Relaxed structures from a DFT study of F at the Σ7 (321)[-111] symmetric tilt grain boundary in bcc Mo

They can include metastable forms and reference structures, such as a clean host or a free molecule. Learned potentials proposed many of the starting structures, and made any amorphous part.

A bicrystal and its third vector (FMo150), relaxed in r2SCAN:
151
Lattice="7.2764 6.8064 -0.013 -6.3669 6.8065 -0.0012 -0.0223 -0.0254 25.8333" pbc="T T T"
Mo -0.893 1.109 0.571
Mo -4.529 7.912 0.553
Mo -1.798 7.914 0.554
Mo 0.929 7.913 0.554
Mo 3.655 7.916 0.554
Mo -1.862 3.636 0.92
Mo 0.867 3.635 0.906
Mo 3.594 3.635 0.911
Mo -0.043 10.442 0.902
Mo 2.685 10.441 0.909
Mo -0.005 5.953 2.042
Mo 2.724 5.952 2.041
Mo 5.452 5.952 2.041
Mo -5.463 5.952 2.054
Mo -2.735 5.953 2.054
Mo -0.011 1.65 2.898
Mo -3.649 8.457 2.898
Mo -0.92 8.457 2.898
Mo 1.807 8.459 2.902
Mo 4.536 8.457 2.902
Mo -3.639 4.034 3.644
Mo -0.91 4.032 3.642
Mo 1.821 4.033 3.631
Mo -1.817 10.839 3.631
Mo 0.909 10.839 3.634
Mo -4.567 6.469 4.55
Mo -1.837 6.472 4.548
Mo 0.892 6.47 4.533
Mo 3.621 6.468 4.536
Mo 6.347 6.468 4.538
Mo -1.839 2.103 5.383
Mo 0.894 2.103 5.367
Mo -2.739 8.911 5.367
Mo -0.016 8.912 5.375
Mo 2.71 8.909 5.375
Mo -2.738 4.525 6.205
Mo -0.005 4.526 6.185
Mo 2.724 4.525 6.19
Mo -0.917 11.332 6.195
Mo 1.81 11.33 6.197
Mo -3.649 6.967 7.049
Mo -0.013 0.159 7.054
Mo -0.918 6.968 7.05
Mo 1.81 6.972 7.054
Mo 4.535 6.966 7.054
Mo -0.917 2.588 7.912
Mo 1.824 2.585 7.886
Mo -1.825 9.396 7.918
Mo 0.897 9.4 7.925
Mo 3.624 9.398 7.92
Mo -4.552 5.01 8.726
Mo -1.827 5.014 8.708
Mo 0.91 5.006 8.694
Mo 3.637 5 8.712
Mo -0.003 11.811 8.717
Mo -5.457 7.457 9.572
Mo -2.73 7.47 9.569
Mo -0.009 7.468 9.583
Mo 2.715 7.458 9.584
Mo 5.45 7.463 9.586
Mo 0.052 3.045 10.353
Mo 2.744 3.042 10.51
Mo -2.754 3.054 10.466
Mo 1.827 9.849 10.527
Mo -0.906 9.853 10.538
Mo 4.497 5.447 11.123
Mo -3.667 5.457 11.141
Mo -0.938 5.513 11.107
Mo 1.773 5.467 11.11
Mo 0.872 12.257 11.127
Mo -0.936 1.029 12.124
Mo -4.468 7.877 12.137
Mo -1.793 7.913 12.16
Mo 0.949 7.916 12.152
Mo 3.68 7.925 12.157
F -0.424 3.148 12.484
Mo -2.774 5.654 13.491
Mo -0.03 5.75 13.492
Mo 2.679 5.674 13.459
Mo 5.403 5.665 13.462
Mo 1.77 12.478 13.469
Mo -2.763 9.95 13.889
Mo -0.039 9.95 13.888
Mo 2.688 9.944 13.897
Mo -1.984 3.142 14.061
Mo 0.989 3.15 14.109
Mo -4.596 7.617 14.992
Mo -1.881 7.615 14.993
Mo 0.846 7.615 14.977
Mo 3.561 7.588 14.997
Mo 6.295 7.603 14.992
Mo 1.781 5.103 15.847
Mo 4.503 5.115 15.849
Mo 0.867 11.929 15.835
Mo -3.692 5.129 15.868
Mo -0.955 5.126 15.871
Mo -0.052 2.724 16.607
Mo 2.701 2.721 16.643
Mo -0.965 9.541 16.584
Mo 1.755 9.54 16.597
Mo 4.474 9.536 16.592
Mo -5.499 7.099 17.496
Mo -2.767 7.096 17.498
Mo -0.04 7.096 17.491
Mo 2.684 7.102 17.493
Mo 5.415 7.095 17.492
Mo -1.864 4.656 18.347
Mo 0.869 4.656 18.335
Mo 3.599 4.658 18.334
Mo -0.043 11.464 18.327
Mo 2.681 11.462 18.33
Mo -0.964 2.236 19.166
Mo 1.771 2.234 19.161
Mo -1.859 9.042 19.162
Mo 0.858 9.042 19.153
Mo 3.585 9.038 19.154
Mo -3.685 6.6 20.025
Mo -0.955 6.6 20.026
Mo 1.772 6.6 20.012
Mo 4.502 6.6 20.012
Mo 0.863 13.404 20.011
Mo -2.776 4.173 20.888
Mo -0.047 4.172 20.878
Mo 2.683 4.172 20.877
Mo -0.955 10.979 20.875
Mo 1.772 10.978 20.873
Mo 0.857 1.758 21.671
Mo -2.78 8.563 21.668
Mo -0.051 8.564 21.67
Mo 2.676 8.565 21.665
Mo 5.405 8.562 21.665
Mo -4.605 6.103 22.542
Mo -1.877 6.102 22.541
Mo 0.854 6.103 22.527
Mo 3.582 6.102 22.528
Mo 6.311 6.102 22.529
Mo -0.967 3.714 23.487
Mo 1.762 3.713 23.476
Mo -1.877 10.52 23.477
Mo 0.851 10.52 23.477
Mo 3.579 10.521 23.476
Mo -0.023 1.315 24.068
Mo -3.659 8.12 24.069
Mo -0.93 8.12 24.068
Mo 1.801 8.119 24.068
Mo 4.527 8.12 24.067
Mo -2.819 5.659 25.086
Mo -0.092 5.658 25.073
Mo 2.637 5.659 25.074
Mo 5.366 5.66 25.076
Mo 1.726 12.466 25.075

A bicrystal and its third vector (Mo30), relaxed in r2SCAN:
{"group": "P2_1", "cell": {"a": 2.729, "b": 25.745, "c": 6.867, "beta": 97.61}, "sites": [["Mo", "2a", 0.0056, 0.7261, 0.0277], ["Mo", "2a", 0.0779, 0.8874, 0.2465], ["Mo", "2a", 0.0784, 0.069, 0.1954], ["Mo", "2a", 0.1339, 0.3587, 0.4035], ["Mo", "2a", 0.1527, 0.5911, 0.4509], ["Mo", "2a", 0.2093, 0.1925, 0.6156], ["Mo", "2a", 0.2199, 0.7595, 0.669], ["Mo", "2a", 0.2647, 0.0291, 0.8374], ["Mo", "2a", 0.2695, 0.4789, 0.8329], ["Mo", "2a", 0.2916, 0.9206, 0.879], ["Mo", "2a", 0.3557, 0.3238, 0.0452], ["Mo", "2a", 0.3669, 0.6284, 0.1012], ["Mo", "2a", 0.4215, 0.1619, 0.2611], ["Mo", "2a", 0.4324, 0.7912, 0.3131], ["Mo", "2a", 0.4975, 0.964, 0.5374]]}
